Relaxed crystal structures

LiYMo2O8 (I-4), relaxed in r2SCAN:
{"group": "I-4", "cell": {"a": 5.134, "c": 11.064}, "sites": [["Mo", "2a", 0, 0, 0], ["Li", "2b", 0, 0, 0.5], ["Mo", "2c", 0, 0.5, 0.25], ["Y", "2d", 0, 0.5, 0.75], ["O", "8g", 0.244, 0.1543, 0.0887], ["O", "8g", 0.7524, 0.3403, 0.1654]]}

LiLaMo2O8 (I-4), relaxed in r2SCAN:
{"group": "I-4", "cell": {"a": 5.305, "c": 11.429}, "sites": [["Mo", "2a", 0, 0, 0], ["Li", "2b", 0, 0, 0.5], ["Mo", "2c", 0, 0.5, 0.25], ["La", "2d", 0, 0.5, 0.75], ["O", "8g", 0.2352, 0.1489, 0.0859], ["O", "8g", 0.7581, 0.3563, 0.1655]]}

LiGaMo2O8 (P-1), relaxed in r2SCAN:
{"group": "P-1", "cell": {"a": 6.719, "b": 7.094, "c": 7.299, "alpha": 91.01, "beta": 110.49, "gamma": 105.19}, "sites": [["Li", "2i", 0.7709, 0.4481, 0.2508], ["Ga", "2i", 0.4042, 0.0996, 0.32], ["Mo", "2i", 0.3314, 0.5753, 0.2877], ["Mo", "2i", 0.8222, 0.966, 0.2163], ["O", "2i", 0.4212, 0.8414, 0.3884], ["O", "2i", 0.4809, 0.3832, 0.3469], ["O", "2i", 0.6875, 0.1318, 0.2741], ["O", "2i", 0.1142, 0.051, 0.3473], ["O", "2i", 0.2407, 0.0409, 0.0401], ["O", "2i", 0.2523, 0.5744, 0.0383], ["O", "2i", 0.0913, 0.482, 0.3306], ["O", "2i", 0.7181, 0.7265, 0.2595]]}

LiGaMo2O8 (P-1), relaxed in PBEsol:
{"group": "P-1", "cell": {"a": 6.72, "b": 7.154, "c": 7.192, "alpha": 90.73, "beta": 110.31, "gamma": 105.48}, "sites": [["Li", "2i", 0.7715, 0.4465, 0.2535], ["Ga", "2i", 0.4004, 0.099, 0.3196], ["Mo", "2i", 0.3353, 0.5764, 0.2928], ["Mo", "2i", 0.8194, 0.9608, 0.2227], ["O", "2i", 0.4151, 0.842, 0.3859], ["O", "2i", 0.4802, 0.3806, 0.3544], ["O", "2i", 0.6836, 0.129, 0.2701], ["O", "2i", 0.1121, 0.0463, 0.3542], ["O", "2i", 0.2366, 0.0506, 0.0362], ["O", "2i", 0.258, 0.5713, 0.0389], ["O", "2i", 0.092, 0.4823, 0.3328], ["O", "2i", 0.7118, 0.7228, 0.2678]]}

LiAlW2O8 (P2), relaxed in r2SCAN:
{"group": "P2", "cell": {"a": 5.263, "b": 5.433, "c": 11.221, "beta": 90.55}, "sites": [["Li", "1a", 0, 0, 0], ["Li", "1d", 0.5, 0.4806, 0.5], ["Al", "1a", 0, 0.4961, 0], ["Al", "1d", 0.5, 0.9752, 0.5], ["W", "2e", 0.253, 0.2949, 0.254], ["W", "2e", 0.2604, 0.7937, 0.7542], ["O", "2e", 0.035, 0.0354, 0.7331], ["O", "2e", 0.0445, 0.5363, 0.2919], ["O", "2e", 0.1574, 0.7116, 0.9103], ["O", "2e", 0.161, 0.2818, 0.0903], ["O", "2e", 0.337, 0.1905, 0.4106], ["O", "2e", 0.3414, 0.7608, 0.5902], ["O", "2e", 0.4604, 0.4678, 0.7666], ["O", "2e", 0.4697, 0.9719, 0.2069]]}

LiTa2O4(AsO4) (P1), relaxed in r2SCAN:
{"group": "P1", "cell": {"a": 5.32, "b": 5.278, "c": 11.453, "alpha": 89.3, "beta": 91.88, "gamma": 89.82}, "sites": [["Li", "1a", 0.56, 0.2, 0.075], ["Li", "1a", 0.1584, 0.1571, 0.6245], ["As", "1a", 0.0307, -0.1132, 0.013], ["As", "1a", 0.5525, 0.4174, 0.5105], ["Ta", "1a", 0.2654, 0.1365, 0.2732], ["Ta", "1a", 0.7605, 0.6474, 0.254], ["Ta", "1a", 0.2584, 0.6624, 0.7578], ["Ta", "1a", 0.7497, 0.1682, 0.7715], ["O", "1a", 0.1877, 0.1064, 0.0905], ["O", "1a", 0.8898, 0.6573, 0.0877], ["O", "1a", 0.2389, 0.7539, 0.9257], ["O", "1a", 0.7919, 0.0487, 0.9394], ["O", "1a", 0.3983, 0.1848, 0.4367], ["O", "1a", 0.669, 0.6415, 0.4244], ["O", "1a", 0.3216, 0.5306, 0.5934], ["O", "1a", 0.7779, 0.281, 0.5959], ["O", "1a", 0.0748, 0.8532, 0.3002], ["O", "1a", 0.4954, 0.429, 0.2099], ["O", "1a", 0.5788, -0.0476, 0.2227], ["O", "1a", 0.9965, 0.3617, 0.2828], ["O", "1a", 0.9803, 0.8759, 0.7198], ["O", "1a", 0.5651, 0.4554, 0.8093], ["O", "1a", 0.4684, -0.0347, 0.7217], ["O", "1a", 0.0685, 0.3561, 0.7756]]}

LiLaMo2O8 (C2), relaxed in r2SCAN:
{"group": "C2", "cell": {"a": 7.454, "b": 11.582, "c": 5.394, "beta": 135.43}, "sites": [["Li", "2a", 0, 0.012, 0], ["La", "2b", 0, 0.2179, 0.5], ["Mo", "2a", 0, 0.4651, 0], ["Mo", "2b", 0, 0.7083, 0.5], ["O", "4c", 0.1418, 0.7911, 0.8763], ["O", "4c", 0.1429, 0.3788, 0.3725], ["O", "4c", 0.2395, 0.551, 0.0901], ["O", "4c", 0.2508, 0.6266, 0.6045]]}

NaLiRe2O8 (C2), relaxed in r2SCAN:
{"group": "C2", "cell": {"a": 7.209, "b": 11.887, "c": 5.291, "beta": 133.91}, "sites": [["Li", "2a", 0, 0.012, 0], ["Na", "2b", 0, 0.2076, 0.5], ["Re", "2a", 0, 0.4499, 0], ["Re", "2b", 0, 0.6967, 0.5], ["O", "4c", 0.1323, 0.7772, 0.8617], ["O", "4c", 0.1358, 0.3675, 0.3612], ["O", "4c", 0.239, 0.5316, 0.0862], ["O", "4c", 0.2441, 0.6148, 0.5982]]}

LiW2BO8 (P2), relaxed in r2SCAN:
{"group": "P2", "cell": {"a": 5.303, "b": 5.251, "c": 10.275, "beta": 91.25}, "sites": [["Li", "1a", 0, 0, 0], ["Li", "1d", 0.5, 0.4843, 0.5], ["B", "1a", 0, 0.5021, 0], ["B", "1d", 0.5, 0.9809, 0.5], ["W", "2e", 0.1993, 0.2566, 0.2601], ["W", "2e", 0.3071, 0.7459, 0.7612], ["O", "2e", 0.048, 0.0176, 0.7483], ["O", "2e", 0.0215, 0.5182, 0.3121], ["O", "2e", 0.1585, 0.6714, 0.9226], ["O", "2e", 0.1555, 0.3295, 0.081], ["O", "2e", 0.3333, 0.1498, 0.4233], ["O", "2e", 0.3559, 0.8075, 0.5824], ["O", "2e", 0.4734, 0.4432, 0.7526], ["O", "2e", 0.4475, 0.9494, 0.1868]]}

LiMo2BO8 (P2), relaxed in r2SCAN:
{"group": "P2", "cell": {"a": 5.385, "b": 5.263, "c": 10.109, "beta": 91.43}, "sites": [["Li", "1a", 0, 0, 0], ["Li", "1d", 0.5, 0.4806, 0.5], ["B", "1a", 0, 0.5043, 0], ["B", "1d", 0.5, 0.9794, 0.5], ["Mo", "2e", 0.1762, 0.2518, 0.2638], ["Mo", "2e", 0.3295, 0.7346, 0.7654], ["O", "2e", 0.0607, 0.0229, 0.7462], ["O", "2e", 0.0204, 0.5171, 0.3171], ["O", "2e", 0.1571, 0.6749, 0.9225], ["O", "2e", 0.1535, 0.3315, 0.0818], ["O", "2e", 0.3329, 0.1483, 0.4236], ["O", "2e", 0.3607, 0.8054, 0.5838], ["O", "2e", 0.4743, 0.4353, 0.7558], ["O", "2e", 0.4346, 0.9347, 0.182]]}

LiW2BO8 (Pc), relaxed in r2SCAN:
{"group": "Pc", "cell": {"a": 5.304, "b": 5.357, "c": 11.326, "beta": 117.21}, "sites": [["Li", "2a", 0, 0.2454, 0], ["W", "2a", 0.1914, 0.4497, 0.7599], ["W", "2a", 0.6715, 0.0509, 0.233], ["B", "2a", 0.7053, 0.2562, 0.4964], ["O", "2a", 0.3887, 0.2702, 0.1722], ["O", "2a", 0.4241, 0.2183, 0.7472], ["O", "2a", 0.4631, 0.4116, 0.4124], ["O", "2a", 0.6233, 0.1026, 0.5796], ["O", "2a", 0.7889, 0.0853, 0.419], ["O", "2a", 0.9384, 0.4276, 0.5744], ["O", "2a", 0.9617, 0.2424, 0.2433], ["O", "2a", 0.9992, 0.2619, 0.821]]}

LiMo2BO8 (Pc), relaxed in r2SCAN:
{"group": "Pc", "cell": {"a": 5.329, "b": 5.416, "c": 11.126, "beta": 117.26}, "sites": [["Li", "2a", 0, 0.239, 0], ["Mo", "2a", 0.2014, 0.4302, 0.7564], ["Mo", "2a", 0.6874, 0.0677, 0.2243], ["B", "2a", 0.7099, 0.2612, 0.49], ["O", "2a", 0.4149, 0.2846, 0.1624], ["O", "2a", 0.4111, 0.1968, 0.7418], ["O", "2a", 0.4696, 0.4172, 0.4047], ["O", "2a", 0.6236, 0.1105, 0.5737], ["O", "2a", 0.7962, 0.0912, 0.4132], ["O", "2a", 0.9409, 0.4319, 0.5688], ["O", "2a", 0.9806, 0.23, 0.2326], ["O", "2a", 1.0004, 0.2709, 0.8197]]}

LiW2BO8 (P21), relaxed in r2SCAN:
{"group": "P2_1", "cell": {"a": 6.393, "b": 5.162, "c": 9.934, "beta": 120.02}, "sites": [["Li", "2a", 0.4734, 0.42, 0.0822], ["W", "2a", 0.2653, 0.7696, 0.228], ["W", "2a", 0.7535, 0.258, 0.4002], ["B", "2a", 0.9031, 0.2746, 0.126], ["O", "2a", 0.0836, 0.0609, 0.1683], ["O", "2a", 0.0124, 0.5288, 0.147], ["O", "2a", 0.7894, 0.2493, 0.2205], ["O", "2a", 0.5616, -0.06, 0.3236], ["O", "2a", 0.4773, 0.4478, 0.2832], ["O", "2a", 0.288, 0.7389, 0.4252], ["O", "2a", 0.2893, 0.7428, 0.0364], ["O", "2a", 0.0404, 0.0297, 0.5117]]}

LiW2BO8 (Pnn2), relaxed in r2SCAN:
{"group": "Pnn2", "cell": {"a": 5.318, "b": 10.121, "c": 5.331}, "sites": [["Li", "2a", 0, 0, 0], ["W", "4c", 0.2329, 0.2364, 0.4031], ["B", "2b", 0, 0.5, 0.2105], ["O", "4c", 0.002, 0.2512, 0.688], ["O", "4c", 0.0092, 0.1752, 0.1847], ["O", "4c", 0.1529, 0.5837, 0.0468], ["O", "4c", 0.1731, 0.4219, 0.3644]]}
